Relaxed surfaces of InNaCd2S4 (R32)

Miller indices refer to the conventional cell with roughly a = 17.6 Å, c = 10.8 Å. A slab's termination, or an adsorbate's site, needn't be the most stable one. Unless it was free, the lattice is the bulk crystal's, which may come from another functional.

A (0001) slab (18 Cd, 9 In, 9 Na and 36 S atoms), relaxed in r2SCAN+rVV10:
72
Lattice="17.4622 0 0 8.7311 15.1227 0 0 0 25.4717" pbc="T T F"
S 11.243 2.175 7.506
S 4.994 4.299 7.506
S 9.957 8.649 7.506
Cd 5.458 2.142 8.453
Cd 12.878 3.656 8.453
Cd 7.857 9.325 8.453
Na 20.183 5.011 8.902
Na 11.711 10.261 8.902
Na 20.493 14.973 8.902
S 14.871 4.871 9.017
S 23.27 10.443 9.017
S 14.245 14.931 9.017
In 9.769 2.71 9.433
In 6.193 5.307 9.433
In 10.231 7.105 9.433
S 7.401 3.198 10.083
S 10.992 4.811 10.083
S 7.8 7.114 10.083
S 9.749 0.549 10.613
S 4.332 6.405 10.613
S 12.112 8.168 10.613
Cd 7.298 0.542 10.748
Cd 13.344 6.049 10.748
Cd 5.552 8.532 10.748
S 18.706 3.962 10.961
Cd 16.193 4.065 11.014
Cd 23.307 11.991 11.014
S 11.54 12.065 10.961
Cd 12.886 14.189 11.014
S 22.14 14.219 10.961
S 2.341 0 12.736
S 5.898 0 12.736
Na 11.349 0 12.736
In 14.835 0 12.736
S 16.292 2.027 12.736
In 1.314 2.275 12.736
S 14.513 5.108 12.736
Na 3.057 5.294 12.736
Na 11.788 9.829 12.736
S 5.782 10.015 12.736
In 10.045 12.847 12.736
S 7.561 13.095 12.736
Cd 4.155 0.934 14.458
S 13.409 0.903 14.51
S 2.809 3.058 14.51
Cd 14.576 3.132 14.458
Cd 7.462 11.058 14.458
S 9.975 11.161 14.51
Cd 14.283 6.591 14.724
Cd 22.075 9.074 14.724
Cd 16.029 14.58 14.724
S 20.843 6.954 14.859
S 13.063 8.718 14.859
S 18.48 14.574 14.859
S 16.531 8.009 15.389
S 19.723 10.312 15.389
S 16.132 11.925 15.389
In 18.962 8.017 16.039
In 14.925 9.815 16.039
In 18.5 12.413 16.039
S 5.514 0.192 16.455
S 14.539 4.68 16.455
S 6.14 10.251 16.455
Na 11.762 0.149 16.57
Na 2.98 4.862 16.57
Na 11.452 10.111 16.57
Cd 16.588 5.798 17.018
Cd 21.609 11.467 17.018
Cd 14.189 12.981 17.018
S 18.688 6.474 17.966
S 13.725 10.824 17.966
S 19.974 12.947 17.966

A (01-12) slab (18 Cd, 9 In, 9 Na and 36 S atoms), relaxed in r2SCAN+rVV10 with the first 34 atoms held:
72
Lattice="10.706 0 0 0 17.4622 0 0 0 30.9172" pbc="T T F"
S 3.197 12.768 11.672
Na 7.546 5.741 12.113
S 7.446 11.782 12.148
Cd 1.642 1.266 12.516
S 1.344 16.272 12.498
S 9.26 7.541 13.331
Cd 8.963 9.997 13.313
S 3.159 3.051 13.68
Na 3.059 14.472 13.716
S 7.408 4.037 14.157
Cd 7.379 13.15 14.291
In 0.29 16.17 14.705
S 0.137 1.199 14.76
S 5.466 14.616 14.851
Cd 5.315 3.046 15.029
In 8.888 2.585 15.459
Na 8.888 5.98 15.459
S 8.888 11.36 15.459
S 8.888 15.065 15.459
Cd 1.755 3.046 15.889
S 1.604 14.616 16.066
S 6.933 1.199 16.157
In 6.78 16.17 16.212
Cd 10.396 13.15 16.626
S 10.368 4.037 16.76
S 3.911 3.051 17.237
Na 4.011 14.472 17.201
S 8.516 7.541 17.587
Cd 8.813 9.997 17.604
Cd 5.428 1.266 18.401
S 5.725 16.272 18.419
Na 10.23 5.741 18.804
S 10.33 11.782 18.769
S 3.873 12.768 19.246
S 4.903 7.513 7.435
Cd 5.582 9.71 8.149
Na 6.785 5.765 8.372
S 6.638 11.807 8.6
S 0.304 12.7 8.974
In 3.871 7.245 9.675
S 9.152 5.854 9.759
Cd 8.851 11.769 9.846
Cd 0.281 4.323 10.056
S 3.718 9.689 10.158
S 1.769 2.467 10.277
In 1.747 11.277 10.354
Na 1.557 14.65 10.361
S 5.283 5.457 10.631
Cd 5.309 11.805 10.817
S 1.874 6.351 10.899
S 10.438 9.938 11.038
In 10.402 7.489 11.186
Cd 3.371 4.133 11.425
Cd 3.699 4.133 19.492
In 7.374 7.489 19.731
S 7.338 9.938 19.879
S 5.196 6.351 20.018
Cd 1.761 11.805 20.101
S 1.787 5.457 20.287
S 5.301 2.467 20.64
In 5.323 11.277 20.563
Na 5.513 14.65 20.557
S 3.352 9.689 20.76
Cd 6.789 4.323 20.861
Cd 8.925 11.769 21.071
S 8.624 5.854 21.158
In 3.199 7.245 21.243
S 6.766 12.7 21.943
S 0.432 11.807 22.318
Na 0.285 5.765 22.545
Cd 1.488 9.71 22.768
S 2.167 7.513 23.482

A (11-23) slab (24 Cd, 12 In, 12 Na and 48 S atoms), relaxed in r2SCAN+rVV10 with the first 55 atoms held:
96
Lattice="10.706 0 0 3.5349 26.683 0 0 0 31.0732" pbc="T T F"
Na 7.546 7.244 11.683
Na 12.423 16.382 11.683
Cd 10.914 23.643 11.904
S 3.197 14.226 12.59
S 3.159 4.305 12.709
S 12.423 21.663 12.709
S 9.001 24.975 12.734
S 7.446 13.168 12.87
In 3.825 26.528 12.887
S 9.26 8.778 13.222
S 10.843 2.28 13.416
S 7.408 5.181 13.365
S 12.423 25.3 13.416
Cd 8.963 11.193 13.673
S 5.139 24.743 13.927
Cd 5.315 4.042 14.032
S 12.05 17.508 14.07
Cd 3.225 23.198 14.197
In 8.888 3.508 14.366
In 10.315 26.241 14.366
Cd 12.348 19.916 14.555
S 6.933 2.014 14.787
Cd 1.755 3.878 14.876
Na 3.059 15.509 14.922
Na 8.888 6.841 15.013
Na 7.546 24.386 15.013
Cd 7.379 14.102 15.234
S 10.368 4.685 15.92
S 8.888 12.122 16.039
S 3.159 21.446 16.039
S 5.466 15.434 16.064
S 3.911 3.626 16.2
In 10.996 16.987 16.217
S 9.26 25.92 16.552
S 8.888 15.759 16.746
S 10.843 19.422 16.746
S 7.408 22.323 16.695
Cd 5.428 1.652 17.003
S 12.31 15.202 17.257
S 8.516 7.967 17.4
Cd 5.315 21.184 17.362
Cd 10.396 13.657 17.527
In 6.78 16.7 17.696
In 8.888 20.65 17.696
Cd 8.813 10.375 17.885
S 6.933 19.156 18.117
Cd 12.461 21.02 18.206
Na 10.23 5.968 18.252
Na 4.011 14.845 18.343
Na 8.888 23.982 18.343
Cd 3.844 4.561 18.564
S 10.368 21.827 19.25
S 5.353 2.58 19.369
S 1.931 5.892 19.394
S 10.33 11.905 19.369
S 4.915 9.879 7.436
Na 6.777 7.973 8.03
Cd 5.59 11.904 8.549
S 1.759 4.382 9.272
Cd 10.975 6.24 9.407
S 9.145 7.805 9.398
S 6.638 13.881 9.395
In 3.867 9.197 9.58
S 11.011 14.74 9.992
S 5.27 7.258 10.189
S 3.7 11.514 10.495
S 1.867 8.087 10.602
Cd 8.852 13.636 10.62
S 1.275 0.303 10.692
Cd 3.358 5.799 10.71
In 1.729 13.035 11.017
In 10.397 9.147 11.102
Cd 1.612 2.724 11.194
S 10.423 11.582 11.413
Cd 5.306 13.435 11.567
Na 6.573 25.183 11.571
S 3.906 20.875 19.549
In 7.49 7.592 19.569
S 5.36 6.387 19.807
Cd 4.868 18.716 19.773
S 5.623 16.434 19.907
Cd 6.949 4.22 20.042
S 7.33 9.989 20.117
S 3.851 13.076 20.399
S 8.767 5.69 20.621
Cd 1.739 11.838 20.754
In 3.305 7.224 20.923
S 3.396 9.689 20.919
In 5.353 11.254 21.134
Cd 8.956 11.496 21.63
Na 11.235 5.384 21.721
Na 5.6 14.573 21.898
S 6.865 12.326 22.72
Cd 1.505 9.204 22.908
S 11.128 11.326 22.921
S 2.26 6.932 23.144
